Relaxed surfaces of Ti4N5Li2 (P-3m1)

Miller indices refer to the conventional cell with roughly a = 3.0 Å, c = 25.4 Å. A slab's termination, or an adsorbate's site, needn't be the most stable one. Unless it was free, the lattice is the bulk crystal's, which may come from another functional.

A (01-16) slab (20 Li, 50 N and 40 Ti atoms), relaxed in r2SCAN with the first 38 atoms held:
110
Lattice="3.019 0 0 0 29.8766 0 0 0 25.7047" pbc="T T F"
Ti 0 0.239 10.834
N 1.509 1.722 10.943
Ti 0 3.218 11.044
N 1.509 4.713 11.146
Li 1.509 14.811 11.06
Ti 0 6.214 11.244
N 1.509 7.645 11.385
Li 0 8.828 11.679
Li 1.509 16.931 11.8
N 0 18.113 12.095
Ti 1.509 19.544 12.236
N 0 21.045 12.334
Li 0 10.947 12.42
Ti 1.509 22.54 12.436
N 0 24.036 12.537
Ti 1.509 25.519 12.646
N 1.509 12.129 12.714
N 0 27.012 12.749
Ti 0 13.565 12.852
Ti 1.509 28.504 12.852
N 0 0.119 12.956
N 1.509 15.002 12.99
Ti 1.509 1.612 13.059
N 0 3.095 13.168
Ti 1.509 4.591 13.269
Li 0 16.184 13.285
N 0 6.086 13.371
Ti 1.509 7.587 13.469
N 0 9.018 13.61
Li 1.509 10.2 13.904
Li 0 18.303 14.025
N 1.509 19.486 14.32
Ti 0 20.917 14.461
Li 1.509 12.32 14.645
N 1.509 22.418 14.559
Ti 0 23.913 14.661
N 1.509 25.409 14.762
Ti 0 26.892 14.871
Li 1.509 14.607 6.803
N 0 15.614 7.466
Li 0 8.165 7.666
Ti 1.509 16.921 7.881
N 0 18.441 7.886
Ti 1.509 19.902 8.132
N 0 21.384 8.069
N 1.509 9.29 8.241
Ti 1.509 22.841 8.347
N 0 24.326 8.277
Ti 0 10.621 8.548
N 1.509 12.088 8.536
Ti 1.509 25.795 8.545
N 0 27.288 8.478
Li 0 13.34 8.567
N 0 0.363 8.677
Ti 1.509 28.757 8.747
N 0 3.302 8.88
Ti 1.509 1.824 8.952
N 0 6.151 9.116
Ti 1.509 4.783 9.156
Li 1.509 7.422 9.333
Li 0 15.511 9.474
N 1.509 16.748 9.805
Ti 0 18.252 10.041
N 1.509 19.71 10.12
Li 1.509 9.46 10.239
Ti 0 21.173 10.238
N 1.509 22.693 10.323
Ti 0 24.2 10.445
N 0 10.672 10.472
Ti 1.509 12.234 10.515
N 1.509 25.664 10.545
Ti 0 27.137 10.64
N 0 13.609 10.689
N 1.509 28.631 10.74
N 0 13.522 15.015
N 1.509 28.376 14.965
Ti 0 29.871 15.065
N 1.509 1.467 15.16
Ti 1.509 14.897 15.19
N 0 16.459 15.233
Ti 0 2.931 15.26
N 1.509 4.438 15.382
Ti 0 5.958 15.467
Li 1.509 17.671 15.465
N 1.509 7.421 15.585
Ti 0 8.879 15.663
N 1.509 10.383 15.9
Li 0 11.62 16.231
Li 1.509 19.709 16.371
Ti 1.509 22.348 16.548
N 0 20.98 16.588
N 0 23.829 16.825
Ti 1.509 25.307 16.753
N 0 26.768 17.028
Ti 1.509 28.251 16.958
Li 0 13.791 17.138
Ti 1.509 1.336 17.16
N 1.509 15.043 17.168
Ti 0 16.51 17.157
N 0 29.719 17.226
N 0 2.805 17.428
Ti 1.509 4.29 17.358
N 1.509 17.841 17.464
N 0 5.747 17.636
Ti 1.509 7.229 17.572
N 0 8.69 17.819
Ti 1.509 10.21 17.824
Li 0 18.966 18.039
N 0 11.516 18.238
Li 1.509 12.524 18.902

A (01-16) slab (20 Li, 50 N and 40 Ti atoms), relaxed in r2SCAN with the first 38 atoms held:
110
Lattice="3.019 0 0 0 29.8766 0 0 0 25.531" pbc="T T F"
N 1.509 1.492 10.852
N 0 16.374 10.886
Ti 0 2.985 10.955
N 1.509 4.468 11.064
Ti 0 5.964 11.165
Li 1.509 17.556 11.181
N 1.509 7.458 11.267
Ti 0 8.96 11.365
N 1.509 10.391 11.506
Li 0 11.573 11.8
Li 1.509 19.676 11.921
N 0 20.858 12.216
Ti 1.509 22.29 12.357
Li 0 13.693 12.54
N 0 23.791 12.455
Ti 1.509 25.285 12.557
N 0 26.782 12.658
N 1.509 14.875 12.835
Ti 1.509 28.264 12.767
N 0 29.757 12.87
Ti 1.509 1.373 12.973
Ti 0 16.311 12.973
N 0 2.865 13.077
N 1.509 17.747 13.111
Ti 1.509 4.358 13.18
N 0 5.841 13.289
Ti 1.509 7.337 13.39
Li 0 18.929 13.406
N 0 8.831 13.492
Ti 1.509 10.332 13.59
N 0 11.764 13.731
Li 1.509 12.946 14.025
Li 0 21.049 14.146
N 1.509 22.231 14.441
Ti 0 23.663 14.582
N 1.509 25.164 14.68
Li 1.509 15.066 14.766
Ti 0 26.658 14.782
Li 1.509 17.168 7.118
Li 0 8.685 7.189
Li 0 11.419 7.279
N 0 18.317 7.669
Ti 1.509 19.61 8.015
N 0 21.168 8.013
N 1.509 12.241 8.224
Ti 1.509 22.633 8.248
N 0 24.112 8.187
N 0 27.06 8.396
Ti 1.509 25.575 8.465
N 0 0.145 8.597
Ti 0 13.539 8.654
N 1.509 14.991 8.677
Ti 1.509 28.53 8.662
N 0 3.089 8.799
Li 0 16.19 8.831
Ti 1.509 1.61 8.863
N 0 6.014 9.009
Ti 1.509 4.547 9.069
N 0 8.838 9.166
Li 1.509 10.184 9.201
Ti 1.509 7.48 9.284
Li 0 18.295 9.668
N 1.509 19.501 9.942
Ti 0 20.996 10.165
N 1.509 22.453 10.236
Li 1.509 12.219 10.268
Ti 0 23.917 10.356
N 1.509 25.434 10.442
N 0 13.451 10.577
Ti 0 26.94 10.564
Ti 1.509 15 10.714
N 1.509 28.402 10.663
Ti 0 29.869 10.759
N 1.509 28.155 14.872
Ti 0 29.635 14.973
N 1.509 1.248 15.079
N 0 16.236 15.104
Ti 0 2.744 15.181
N 1.509 4.217 15.282
Ti 0 5.688 15.39
Ti 1.509 17.576 15.392
N 0 19.172 15.38
N 1.509 7.186 15.501
Ti 0 8.687 15.586
Li 1.509 20.373 15.614
N 1.509 10.193 15.724
Ti 0 11.715 15.797
N 1.509 13.144 15.989
Li 0 14.473 16.305
Li 1.509 22.425 16.544
N 0 23.75 16.69
Ti 1.509 25.089 16.667
N 0 26.585 16.939
Ti 1.509 28.058 16.865
Ti 1.509 1.125 17.071
N 0 29.517 17.137
N 0 2.59 17.343
Ti 1.509 4.081 17.283
N 1.509 17.782 17.322
Ti 0 19.213 17.295
Ti 1.509 7.036 17.48
N 0 5.556 17.552
N 1.509 20.577 17.612
N 0 8.509 17.741
Ti 1.509 10.026 17.692
N 0 11.396 17.895
Li 0 16.42 17.852
Ti 1.509 13.157 17.981
N 0 14.251 18.231
Li 0 21.599 18.269
